Relaxed point defects in LaCuW2O8 (P-1)

Each is one defect in a periodic cell, named by the atoms that it adds and removes. Nearby atoms may have rearranged, and its site needn't be the most stable one. Unless it was free, the lattice is the bulk crystal's, which may come from another functional.

O in place of one W atom (Cu8La8O65W15, charge -4, atomic moments summing to 1.9 μB), loosely relaxed in r2SCAN:
96
Lattice="7.3211 -7.4919 0.0755 -0.5101 -0.8881 -12.1035 10.554 3.2237 -6.0609" pbc="T T T"
O 8.304 1.638 -16.933
O 12.547 -2.058 -16.57
W 13.839 -5.335 -16.334
O 14.554 -3.935 -15.449
O 6.285 0.905 -15.196
O 10.431 0.598 -15.013
O 9.55 -2.048 -14.801
La 6.947 -1.517 -14.761
W 10.277 -0.705 -13.848
O 11.67 -3.919 -13.703
O 4.77 -1.558 -13.697
O 12.055 -1.241 -13.655
O 8.796 -5.031 -13.633
O 8.452 -0.289 -13.256
O 16.02 -5.034 -13.157
O 6.757 -2.955 -12.711
O 13.954 -2.792 -12.657
Cu 15.748 -3.17 -12.33
W 5.044 -2.957 -12.289
W 12.182 -2.962 -12.285
O 10.498 0.482 -12.161
O 3.475 0.206 -12.139
O 2.971 -2.278 -12.003
O 10.299 -2.148 -12.047
Cu 8.621 -5.218 -11.893
W 8.566 1.252 -11.906
Cu 12.246 -6.119 -11.779
O 6.189 -6.837 -11.725
O 6.793 1.11 -11.557
O 7.155 -6.014 -11.052
O 12.101 -4.23 -11.017
O 5.149 -1.555 -10.97
O 4.81 -4.205 -10.941
O 12.323 -1.473 -10.864
O 8.705 -0.454 -10.551
O 9.141 2.223 -10.514
W 3.166 -1.061 -10.404
W 10.441 -1.107 -10.358
O 1.457 -0.64 -10.371
O 9.334 -5.008 -10.238
O 4.037 0.274 -9.489
La 6.617 -7.678 -9.412
La 6.495 -0.336 -9.394
O 11.169 0.305 -9.441
O 3.212 -2.384 -9.204
O 10.272 -2.331 -9.131
O 14.422 -2.782 -8.954
La 10.793 -4.854 -8.853
O 7.149 -2.71 -8.939
La 3.655 -4.713 -8.835
O 13.519 -5.454 -8.712
O 6.154 -5.367 -8.587
W 14.216 -4.068 -7.783
W 6.947 -3.975 -7.743
O 8.149 0.111 -7.642
O 8.182 -7.263 -7.523
O 15.952 -4.723 -7.509
O 8.668 -4.603 -7.436
O 12.401 -3.655 -7.219
O 5.121 -3.523 -7.189
O 12.647 -0.924 -7.157
O 5.426 -0.795 -7.151
O 10.514 1.151 -6.553
O 10.564 -6.247 -6.467
Cu 5.072 1.117 -6.255
Cu 12.354 0.986 -6.235
W 8.731 1.071 -6.245
W 8.791 -6.304 -6.146
O 14.452 -2.931 -6.103
O 7.159 -2.833 -6.073
O 6.788 1.905 -6.019
O 6.832 -5.494 -5.906
W 12.469 -2.154 -5.855
W 5.22 -2.007 -5.836
Cu 8.868 -2.043 -5.798
Cu 1.629 -1.911 -5.813
O 10.696 -2.21 -5.564
O 3.448 -2.072 -5.502
O 8.524 -0.155 -4.944
O 1.28 -0.023 -4.897
O 8.863 -4.798 -4.774
O 12.62 -3.829 -4.535
O 5.31 -3.717 -4.5
O 5.831 -1.048 -4.456
W 7.045 -4.372 -4.217
O 7.727 -2.92 -3.401
La 10.411 -3.64 -3.182
La 3.206 -3.51 -3.219
O 6.823 -5.626 -3.015
O 11.138 -6.083 -2.837
La 0.286 -0.583 -2.694
O 2.832 -1.278 -2.634
W 3.448 0.228 -1.666
O 4.838 -3.35 -1.421
O 9.031 -6.945 -1.193
Cu 5.392 -4.839 -0.286

O in place of one W atom (Cu8La8O65W15, charge -6, atomic moments summing to 1.9 μB), loosely relaxed in r2SCAN:
96
Lattice="7.3211 -7.4919 0.0755 -0.5101 -0.8881 -12.1035 10.554 3.2237 -6.0609" pbc="T T T"
O 8.299 1.651 -16.994
O 12.526 -2.063 -16.506
W 13.896 -5.311 -16.3
O 14.62 -3.865 -15.514
O 6.396 0.97 -15.109
O 10.467 0.653 -14.963
O 9.6 -1.984 -14.727
La 6.996 -1.47 -14.653
O 11.792 -3.767 -13.761
W 10.284 -0.599 -13.784
O 4.881 -1.657 -13.696
O 12.083 -1.149 -13.544
O 9.186 -4.912 -13.42
O 8.464 -0.217 -13.196
O 15.868 -4.973 -12.997
O 6.834 -2.818 -12.57
O 13.956 -2.729 -12.492
W 5.108 -3.121 -12.254
Cu 15.756 -3.142 -12.296
W 12.164 -2.85 -12.271
O 3.583 0.085 -12.254
O 3.058 -2.426 -12.108
O 10.299 -2.091 -11.988
O 10.481 0.521 -12.046
Cu 11.222 -5.63 -11.868
W 8.512 1.292 -11.797
Cu 8.746 -5.164 -11.715
O 6.859 -5.31 -11.594
O 6.77 1.072 -11.418
O 11.88 -4.131 -10.975
O 5.13 -1.592 -10.942
O 4.711 -4.147 -10.821
O 12.328 -1.423 -10.793
O 1.474 -0.838 -10.707
W 3.21 -1.167 -10.496
O 8.693 -0.472 -10.441
O 9.108 2.234 -10.391
La 6.796 -7.17 -10.292
W 10.428 -1.075 -10.269
O 8.896 -5.531 -9.925
O 3.915 0.235 -9.552
La 6.42 -0.314 -9.42
O 11.152 0.287 -9.299
O 3.138 -2.413 -9.216
O 10.254 -2.403 -9.136
O 14.326 -2.891 -8.921
O 7.18 -2.684 -8.906
La 10.66 -4.934 -8.826
La 3.648 -4.717 -8.801
O 13.244 -5.521 -8.622
O 6.17 -5.322 -8.626
La 10.694 2.757 -8.531
W 14.059 -4.146 -7.721
W 6.94 -3.965 -7.737
O 15.707 -4.979 -7.585
O 8.093 -7.265 -7.529
O 8.067 -0.071 -7.523
O 8.668 -4.566 -7.358
O 12.245 -3.699 -7.161
O 5.141 -3.507 -7.175
O 12.736 -0.954 -7.101
O 5.368 -0.803 -7.148
O 10.492 -6.293 -6.52
O 10.452 1.07 -6.525
W 8.706 -6.347 -6.167
W 8.658 0.988 -6.202
Cu 4.979 1.106 -6.187
Cu 12.316 1.052 -6.232
O 14.369 -3.057 -6.087
O 7.174 -2.824 -6.013
O 6.824 -5.451 -5.894
O 6.722 1.801 -5.898
W 12.511 -2.18 -5.796
W 5.215 -1.981 -5.799
Cu 8.906 -2.041 -5.825
Cu 1.611 -1.862 -5.625
O 10.724 -2.188 -5.521
O 3.448 -2.089 -5.481
O 1.2 0.002 -4.855
O 8.518 -0.172 -4.838
O 8.874 -4.804 -4.711
O 5.329 -3.68 -4.485
O 12.631 -3.83 -4.446
O 5.843 -1.01 -4.443
W 7.1 -4.281 -4.232
O 7.803 -2.899 -3.318
La 10.467 -3.601 -3.17
La 3.263 -3.582 -3.147
O 11.39 -6.084 -2.987
O 6.749 -5.52 -3.003
O 3.083 -1.344 -2.772
W 3.662 0.184 -1.86
O 9.269 -6.9 -1.481
O 5.186 -3.499 -1.461
Cu 6.492 -5.014 -1.035
O 6.934 -6.715 -0.472

O in place of one W atom (Cu8La8O65W15, charge -3, atomic moments summing to 0.9 μB), loosely relaxed in r2SCAN:
96
Lattice="7.3211 -7.4919 0.0755 -0.5101 -0.8881 -12.1035 10.554 3.2237 -6.0609" pbc="T T T"
O 8.307 1.681 -16.964
O 12.579 -2.059 -16.574
W 13.836 -5.335 -16.333
O 14.564 -3.935 -15.454
O 6.317 0.894 -15.204
O 10.405 0.51 -15.075
La 6.946 -1.529 -14.775
O 9.513 -2.157 -14.741
W 10.262 -0.746 -13.867
O 4.821 -1.539 -13.665
O 12.018 -1.336 -13.672
O 11.448 -4.007 -13.637
O 8.447 -0.316 -13.272
O 16.043 -5.047 -13.201
O 7.869 -5.234 -12.739
O 13.899 -2.937 -12.708
O 6.802 -2.822 -12.571
Cu 15.718 -3.155 -12.319
W 12.137 -3.032 -12.276
W 5.009 -2.999 -12.227
O 3.425 0.203 -12.155
O 10.512 0.448 -12.214
O 3.006 -2.314 -12.009
O 10.243 -2.191 -12.009
W 8.579 1.244 -11.953
O 7.837 -6.285 -11.898
Cu 12.28 -6.225 -11.845
O 6.397 -6.75 -11.67
Cu 8.151 -3.713 -11.563
O 6.808 1.117 -11.597
O 12.083 -4.307 -11.024
O 5.11 -1.493 -10.949
O 12.316 -1.546 -10.902
O 4.817 -4.083 -10.803
O 9.143 2.219 -10.564
O 8.717 -0.45 -10.546
W 3.157 -1.057 -10.396
W 10.453 -1.099 -10.357
O 1.429 -0.656 -10.412
O 9.207 -4.504 -10.292
O 3.962 0.315 -9.489
O 11.248 0.33 -9.526
La 6.629 -7.702 -9.447
La 6.479 -0.302 -9.394
O 3.18 -2.37 -9.188
O 10.323 -2.241 -9.054
La 10.709 -4.81 -8.936
O 14.404 -2.788 -8.942
O 7.167 -2.679 -8.92
La 3.649 -4.724 -8.811
La 10.811 2.588 -8.799
O 13.499 -5.458 -8.706
O 6.25 -5.355 -8.684
W 14.185 -4.075 -7.77
W 6.982 -3.98 -7.755
O 8.203 -7.256 -7.594
O 8.139 0.106 -7.636
O 15.928 -4.731 -7.519
O 8.696 -4.607 -7.42
O 12.361 -3.666 -7.21
O 5.164 -3.589 -7.17
O 5.433 -0.833 -7.152
O 12.603 -0.923 -7.142
O 10.509 1.147 -6.576
O 10.574 -6.299 -6.484
Cu 5.076 1.11 -6.294
W 8.728 1.077 -6.254
W 8.807 -6.347 -6.183
Cu 12.348 1.034 -6.24
O 14.418 -2.934 -6.082
O 7.199 -2.862 -6.04
O 6.778 1.9 -6.009
O 6.845 -5.523 -5.911
W 12.488 -2.16 -5.844
Cu 1.661 -1.969 -5.811
W 5.258 -2.039 -5.836
Cu 8.894 -2.011 -5.766
O 3.487 -2.158 -5.516
O 10.713 -2.289 -5.43
O 1.277 -0.081 -4.952
O 8.538 -0.132 -4.932
O 8.914 -4.851 -4.759
O 12.588 -3.849 -4.462
O 5.37 -3.736 -4.446
O 5.856 -1.082 -4.448
W 7.085 -4.418 -4.216
La 10.431 -3.643 -3.257
O 7.862 -3.061 -3.267
La 3.22 -3.537 -3.221
O 6.854 -5.698 -3.046
O 11.083 -5.962 -2.793
O 3.024 -1.295 -2.74
W 3.518 0.208 -1.705
O 4.884 -3.338 -1.394
O 1.759 0.36 -1.352
Cu 5.591 -4.905 -0.486

O in place of one W atom (Cu8La8O65W15, charge -5, atomic moments summing to 0.9 μB), loosely relaxed in r2SCAN:
96
Lattice="7.3211 -7.4919 0.0755 -0.5101 -0.8881 -12.1035 10.554 3.2237 -6.0609" pbc="T T T"
O 8.341 1.747 -17.001
O 12.545 -2.051 -16.574
W 13.884 -5.289 -16.334
O 14.533 -3.9 -15.414
O 6.366 0.918 -15.222
O 10.458 0.63 -15.012
O 9.567 -2.021 -14.81
La 6.965 -1.511 -14.732
W 10.289 -0.672 -13.86
O 11.745 -3.864 -13.776
O 4.84 -1.545 -13.697
O 12.069 -1.224 -13.628
O 9.01 -5.036 -13.424
O 8.467 -0.242 -13.274
O 16.06 -4.981 -13.171
O 6.766 -2.989 -12.686
O 13.935 -2.842 -12.516
Cu 15.749 -3.142 -12.276
W 5.047 -3.047 -12.282
W 12.143 -2.962 -12.295
O 3.471 0.213 -12.192
O 10.261 -2.125 -12.084
O 10.508 0.496 -12.15
O 3.03 -2.312 -12.036
Cu 12.276 -6.153 -11.852
W 8.58 1.308 -11.939
O 7.148 -6.847 -11.832
Cu 8.608 -5.547 -11.76
O 6.804 1.203 -11.587
O 5.975 -6.22 -11.26
O 11.863 -4.258 -11.064
O 5.194 -1.498 -11.015
O 12.271 -1.482 -10.867
O 4.754 -4.02 -10.77
O 8.67 -0.435 -10.579
O 9.171 2.248 -10.53
W 3.265 -1.116 -10.427
W 10.391 -1.111 -10.382
O 1.531 -0.827 -10.446
O 8.831 -5.524 -9.932
La 6.828 -7.5 -9.555
O 4.032 0.308 -9.535
La 6.492 -0.313 -9.408
O 11.116 0.263 -9.409
O 10.175 -2.41 -9.229
O 3.314 -2.354 -9.14
O 14.355 -2.795 -8.977
La 10.61 -4.921 -8.936
O 7.172 -2.673 -8.887
La 3.669 -4.715 -8.815
O 13.472 -5.471 -8.718
O 6.169 -5.33 -8.545
W 14.154 -4.075 -7.791
W 6.964 -3.951 -7.703
O 8.164 0.135 -7.643
O 8.197 -7.247 -7.467
O 15.918 -4.703 -7.55
O 8.693 -4.549 -7.352
O 12.33 -3.681 -7.236
O 12.627 -0.94 -7.152
O 5.143 -3.517 -7.143
O 5.438 -0.779 -7.136
O 10.526 1.198 -6.565
O 10.573 -6.22 -6.489
Cu 12.373 1.012 -6.253
W 8.735 1.12 -6.255
Cu 5.076 1.153 -6.265
W 8.81 -6.286 -6.102
O 14.402 -2.94 -6.125
O 7.169 -2.812 -6.02
O 6.8 1.916 -6.023
O 6.846 -5.48 -5.87
W 12.457 -2.171 -5.839
W 5.237 -1.983 -5.815
Cu 1.643 -1.909 -5.815
Cu 8.869 -2.003 -5.748
O 10.687 -2.218 -5.53
O 3.461 -2.062 -5.505
O 8.541 -0.091 -4.938
O 1.324 -0.018 -4.862
O 8.867 -4.806 -4.706
O 12.632 -3.835 -4.523
O 5.32 -3.698 -4.464
O 5.851 -1.028 -4.437
W 7.044 -4.365 -4.175
O 7.758 -2.947 -3.319
La 3.161 -3.529 -3.241
La 10.403 -3.663 -3.095
O 6.804 -5.628 -2.985
O 11.238 -6.092 -2.917
O 2.936 -1.311 -2.695
La 0.284 -0.584 -2.679
W 3.564 0.212 -1.745
O 4.809 -3.275 -1.513
O 1.807 0.501 -1.406
Cu 5.277 -4.763 -0.454

La in place of one O atom (Cu8La9O63W16, charge +1), loosely relaxed in r2SCAN:
96
Lattice="7.3211 -7.4919 0.0755 -0.5101 -0.8881 -12.1035 10.554 3.2237 -6.0609" pbc="T T T"
O 8.333 1.767 -17.08
O 12.557 -2.102 -16.528
O 6.22 0.757 -15.514
O 14.444 -4.177 -15.315
O 10.49 0.604 -15.035
La 7.007 -1.645 -14.913
La 14.114 -1.571 -14.791
O 9.445 -2.068 -14.611
W 10.118 -0.52 -13.757
O 11.616 -4.136 -13.626
O 11.913 -1.396 -13.59
O 4.869 -1.215 -13.578
O 8.206 -0.042 -13.41
La 13.634 -5.595 -13.336
O 8.829 -4.988 -13.146
O 13.888 -3.004 -12.649
O 6.707 -2.93 -12.586
Cu 15.946 -3.852 -12.375
W 12.075 -2.943 -12.29
Cu 8.518 -3.089 -12.229
W 4.942 -3.012 -12.242
O 10.606 -7.025 -12.06
O 2.985 -2.187 -12.029
O 10.567 0.297 -11.982
W 8.659 -6.221 -11.855
Cu 5.053 -6.136 -11.873
O 10.183 -2.26 -11.909
W 8.725 1.18 -11.723
O 6.881 -6.357 -11.51
O 6.776 0.991 -11.316
Cu 12.116 -6.181 -11.098
O 4.708 -4.272 -10.979
O 11.943 -4.207 -10.963
O 5.009 -1.532 -10.868
O 12.276 -1.547 -10.806
O 1.447 -0.455 -10.568
O 16.495 -4.998 -10.549
O 8.711 -0.596 -10.547
O 9.236 -5.284 -10.443
W 3.169 -1.11 -10.325
W 10.473 -1.14 -10.205
O 3.945 0.323 -9.466
La 6.613 -7.752 -9.355
La 6.578 -0.4 -9.33
O 11.173 0.296 -9.335
O 2.977 -2.369 -9.123
O 7.12 -2.835 -9.003
O 14.431 -2.727 -8.976
O 10.261 -2.385 -8.983
O 6.119 -5.466 -8.688
O 13.458 -5.396 -8.747
La 10.837 -4.756 -8.697
W 6.905 -4.084 -7.795
W 14.233 -4.044 -7.847
O 8.284 0.118 -7.723
O 8.201 -7.351 -7.575
O 8.654 -4.698 -7.569
O 15.969 -4.688 -7.594
O 5.1 -3.623 -7.219
O 12.419 -3.591 -7.232
O 5.423 -0.872 -7.164
O 12.716 -0.849 -7.125
O 10.592 -6.241 -6.576
O 10.579 1.242 -6.606
Cu 5.099 1.006 -6.345
Cu 12.392 1.033 -6.255
W 8.808 1.099 -6.32
W 8.821 -6.356 -6.21
O 6.804 1.864 -6.17
O 14.454 -2.962 -6.063
O 7.175 -2.913 -6.129
O 6.847 -5.583 -5.964
W 5.24 -2.098 -5.858
Cu 8.864 -2.052 -5.92
W 12.459 -2.098 -5.861
Cu 1.649 -1.917 -5.826
O 3.469 -2.2 -5.512
O 10.687 -2.16 -5.54
O 1.358 -0.072 -4.953
O 8.59 -0.109 -5.013
O 8.938 -4.832 -4.859
O 12.555 -3.829 -4.568
W 14.293 -4.481 -4.479
O 5.374 -3.781 -4.5
O 5.825 -1.14 -4.466
W 7.092 -4.457 -4.299
O 7.869 -3.062 -3.39
La 3.239 -3.523 -3.266
La 10.383 -3.507 -3.249
O 6.92 -5.686 -3.068
O 11.156 -5.905 -2.795
O 2.901 -1.107 -2.694
La 0.315 -0.533 -2.731
W 3.629 0.259 -1.744
O 4.868 -3.007 -1.586
O 9.099 -6.844 -1.12

La in place of one O atom (Cu8La9O63W16, charge +3), loosely relaxed in r2SCAN:
96
Lattice="7.3211 -7.4919 0.0755 -0.5101 -0.8881 -12.1035 10.554 3.2237 -6.0609" pbc="T T T"
O 8.384 1.733 -16.953
O 12.652 -1.96 -16.58
W 13.906 -5.268 -16.368
O 14.67 -3.885 -15.471
O 6.29 1.034 -15.185
O 10.523 0.469 -15.056
La 6.851 -1.3 -14.96
La 14.213 -1.589 -14.758
O 9.504 -2.222 -14.699
W 10.3 -0.784 -13.858
Cu 8.327 -3.394 -13.672
O 11.362 -4.064 -13.602
O 11.998 -1.46 -13.601
O 4.781 -1.282 -13.619
O 8.471 -0.327 -13.34
O 16.074 -5.081 -13.027
O 8.646 -5.057 -12.859
O 13.892 -3.025 -12.678
O 6.727 -2.756 -12.67
W 12.108 -3.14 -12.256
W 4.905 -2.996 -12.313
Cu 15.709 -3.17 -12.216
O 10.524 0.287 -12.141
O 3.268 0.386 -12.137
O 3.038 -2.276 -11.979
W 8.501 1.089 -11.911
Cu 12.248 -6.162 -11.845
W 8.641 -6.472 -11.741
Cu 5.086 -6.14 -11.727
O 6.738 1.007 -11.586
O 6.876 -6.529 -11.34
O 5.003 -4.224 -10.996
O 11.872 -4.344 -10.94
O 12.329 -1.663 -10.865
O 5.092 -1.519 -10.852
La 8.11 -3.354 -10.812
O 8.645 -0.84 -10.743
W 10.53 -1.147 -10.467
O 1.508 -0.586 -10.506
O 9.08 1.868 -10.409
O 9.182 -5.401 -10.305
W 3.288 -1.146 -10.256
O 10.124 -2.615 -9.509
O 11.262 0.259 -9.543
La 6.52 -0.196 -9.255
O 3.964 0.266 -9.35
La 6.626 -7.835 -9.17
O 3.105 -2.413 -9.07
O 14.494 -2.738 -8.986
O 7.142 -2.677 -8.802
La 10.772 2.587 -8.834
O 13.485 -5.364 -8.681
La 10.975 -4.864 -8.654
O 6.305 -5.349 -8.648
W 14.269 -3.979 -7.783
O 8.228 0.167 -7.66
O 8.295 -7.263 -7.557
W 6.957 -4.022 -7.598
O 15.98 -4.661 -7.504
O 8.732 -4.598 -7.46
O 12.434 -3.54 -7.233
O 12.711 -0.805 -7.171
O 5.131 -3.611 -7.12
O 5.429 -0.835 -7.116
O 10.559 1.225 -6.583
O 10.635 -6.223 -6.407
W 8.79 1.132 -6.259
Cu 5.148 1.086 -6.168
Cu 12.373 1.053 -6.208
W 8.852 -6.317 -6.145
O 14.483 -2.861 -6.102
O 7.19 -2.832 -5.974
O 6.837 1.95 -5.997
O 6.853 -5.486 -5.925
W 12.545 -2.021 -5.867
W 5.202 -2.039 -5.807
Cu 8.908 -1.989 -5.781
Cu 1.595 -1.907 -5.792
O 3.432 -2.164 -5.509
O 10.766 -2.155 -5.517
O 8.577 -0.098 -4.955
O 1.263 -0.056 -4.934
O 8.901 -4.804 -4.776
O 5.359 -3.729 -4.452
O 12.685 -3.723 -4.535
O 5.713 -1.033 -4.408
W 7.084 -4.372 -4.186
La 10.601 -3.688 -3.487
La 3.213 -3.569 -3.299
O 7.814 -2.97 -3.273
O 6.911 -5.662 -3.021
O 11.049 -6.024 -2.89
O 2.835 -1.186 -2.654
W 3.562 0.206 -1.768
O 4.895 -3.102 -1.573
O 9.038 -6.922 -1.081

La in place of one O atom (Cu8La9O63W16, charge +5), loosely relaxed in r2SCAN:
96
Lattice="7.3211 -7.4919 0.0755 -0.5101 -0.8881 -12.1035 10.554 3.2237 -6.0609" pbc="T T T"
O 8.375 1.721 -16.976
O 12.569 -2.041 -16.543
W 13.84 -5.339 -16.344
O 14.657 -3.964 -15.45
La 17.112 -4.692 -15.433
O 6.308 0.933 -15.185
O 10.564 0.504 -15.02
La 6.962 -1.41 -14.878
La 14.14 -1.669 -14.827
O 9.517 -2.174 -14.682
W 10.349 -0.759 -13.824
O 4.758 -1.431 -13.692
O 11.673 -4.111 -13.603
O 12.053 -1.444 -13.592
O 8.481 -0.306 -13.327
O 8.891 -5.102 -13.115
O 16.25 -5.054 -13.137
Cu 8.621 -3.088 -12.915
O 6.669 -2.919 -12.626
O 13.971 -2.99 -12.507
W 4.819 -3.052 -12.371
W 12.202 -3.132 -12.186
O 3.32 0.344 -12.221
Cu 15.789 -3.31 -12.076
O 10.507 0.29 -12.131
Cu 5.147 -6.344 -11.956
Cu 12.292 -6.223 -11.964
O 2.991 -2.305 -12.024
O 10.197 -2.344 -12.047
W 8.55 1.171 -11.965
W 8.772 -6.422 -11.9
O 6.785 1.149 -11.681
O 6.96 -6.305 -11.492
O 4.939 -4.213 -10.953
O 11.987 -4.367 -10.907
O 5.066 -1.553 -10.859
O 12.175 -1.623 -10.85
O 8.569 -0.627 -10.644
O 1.506 -0.532 -10.555
O 9.248 -5.358 -10.455
La 7.368 -3.914 -10.536
O 9.116 2.043 -10.496
W 3.267 -1.168 -10.28
W 10.309 -1.238 -10.343
O 11.03 0.118 -9.375
O 10.023 -2.597 -9.257
La 13.596 -0.437 -9.318
La 6.502 -0.199 -9.293
O 3.914 0.238 -9.341
O 3.056 -2.442 -9.108
O 14.406 -2.797 -8.978
La 10.712 2.519 -8.825
O 6.32 -5.393 -8.701
La 10.986 -4.868 -8.728
O 13.432 -5.425 -8.644
O 7.294 -2.891 -8.47
W 14.222 -4.03 -7.757
O 8.166 0.118 -7.636
O 8.685 -5.191 -7.466
O 15.935 -4.715 -7.519
W 6.819 -4.233 -7.36
O 5.433 -1.09 -7.257
O 12.388 -3.616 -7.192
O 12.618 -0.863 -7.114
O 5.074 -3.763 -7.018
O 10.515 1.221 -6.61
O 10.833 -6.199 -6.197
Cu 12.318 1.022 -6.202
W 8.749 1.079 -6.249
O 14.449 -2.917 -6.084
O 6.817 1.892 -5.957
Cu 1.642 -2.076 -5.904
W 9.102 -6.064 -5.85
O 7.173 -2.934 -5.822
Cu 8.868 -2.054 -5.753
W 12.468 -2.108 -5.836
W 5.199 -2.037 -5.769
O 6.876 -5.482 -5.724
Cu 5.258 0.699 -5.734
O 10.704 -2.256 -5.465
O 3.44 -2.168 -5.481
O 1.209 -0.169 -5.423
O 8.585 -0.145 -4.937
O 8.967 -4.863 -4.478
O 12.639 -3.794 -4.474
O 5.748 -0.86 -4.504
O 5.292 -3.653 -4.291
W 6.974 -4.322 -4.001
La 10.615 -3.574 -3.196
O 7.795 -2.996 -3.131
O 11.07 -6.093 -2.941
O 6.827 -5.664 -2.897
O 2.772 -1.226 -2.769
W 3.545 0.124 -1.849
O 4.811 -3.279 -1.522
O 9.047 -6.964 -1.141

La in place of one O atom (Cu8La9O63W16, charge -1), loosely relaxed in r2SCAN:
96
Lattice="7.3211 -7.4919 0.0755 -0.5101 -0.8881 -12.1035 10.554 3.2237 -6.0609" pbc="T T T"
O 8.356 1.772 -17.094
O 12.546 -2.03 -16.529
O 6.373 0.622 -15.538
O 14.61 -4.065 -15.288
O 10.479 0.604 -15.069
La 7.008 -1.589 -14.956
La 14.156 -1.641 -14.794
O 9.456 -2.069 -14.61
W 10.137 -0.5 -13.764
La 13.627 -5.507 -13.578
O 11.601 -4.116 -13.608
O 11.913 -1.389 -13.558
O 4.846 -1.247 -13.584
O 8.214 -0.154 -13.336
O 8.835 -4.998 -13.145
O 13.872 -2.978 -12.618
O 6.703 -2.946 -12.597
Cu 16.031 -3.923 -12.427
Cu 8.52 -3.096 -12.272
W 4.943 -3.01 -12.252
W 12.074 -2.921 -12.253
O 10.608 -7.027 -12.065
O 2.975 -2.19 -12.031
O 10.534 0.286 -11.96
Cu 5.046 -6.122 -11.855
O 10.165 -2.266 -11.863
W 8.66 -6.227 -11.848
W 8.684 1.175 -11.802
O 6.879 -6.347 -11.527
O 6.767 1.022 -11.4
Cu 12.144 -6.146 -11.187
O 4.718 -4.255 -10.971
O 11.916 -4.19 -10.928
O 5.013 -1.526 -10.877
O 12.265 -1.538 -10.781
O 1.45 -0.45 -10.574
O 9.196 2.388 -10.587
O 8.693 -0.581 -10.471
O 9.232 -5.284 -10.439
W 3.174 -1.111 -10.331
W 10.436 -1.142 -10.181
O 3.948 0.332 -9.485
La 6.569 -7.752 -9.359
La 6.559 -0.336 -9.332
O 11.175 0.289 -9.323
O 2.985 -2.374 -9.136
O 7.141 -2.784 -8.975
O 10.259 -2.393 -8.954
O 14.411 -2.718 -8.926
O 6.185 -5.444 -8.716
O 13.437 -5.381 -8.739
La 10.864 -4.76 -8.699
W 6.922 -4.059 -7.794
W 14.223 -4.046 -7.8
O 8.256 0.124 -7.712
O 8.218 -7.367 -7.577
O 8.674 -4.706 -7.564
O 15.962 -4.681 -7.602
O 5.106 -3.65 -7.232
O 12.4 -3.598 -7.202
O 5.398 -0.899 -7.178
O 12.698 -0.858 -7.124
O 10.607 -6.253 -6.565
O 10.562 1.253 -6.628
Cu 5.11 0.975 -6.319
W 8.783 1.109 -6.299
W 8.83 -6.356 -6.221
Cu 12.375 1.031 -6.249
O 6.8 1.828 -6.167
O 7.169 -2.927 -6.113
O 6.846 -5.593 -5.977
O 14.436 -2.92 -6.048
W 5.207 -2.123 -5.861
Cu 8.853 -2.056 -5.91
W 12.452 -2.09 -5.829
Cu 1.606 -1.917 -5.815
O 3.434 -2.225 -5.519
O 10.675 -2.164 -5.519
O 1.354 -0.063 -4.951
O 8.649 -0.142 -5.021
O 8.938 -4.832 -4.859
W 14.302 -4.439 -4.454
O 5.361 -3.783 -4.503
O 12.552 -3.775 -4.525
O 5.801 -1.136 -4.492
W 7.093 -4.458 -4.307
O 7.86 -3.07 -3.388
La 3.218 -3.54 -3.251
La 10.387 -3.474 -3.236
O 6.909 -5.699 -3.088
O 11.171 -5.901 -2.788
O 2.895 -1.11 -2.703
La 0.287 -0.558 -2.733
W 3.62 0.255 -1.747
O 4.85 -3.037 -1.574
O 9.093 -6.844 -1.127
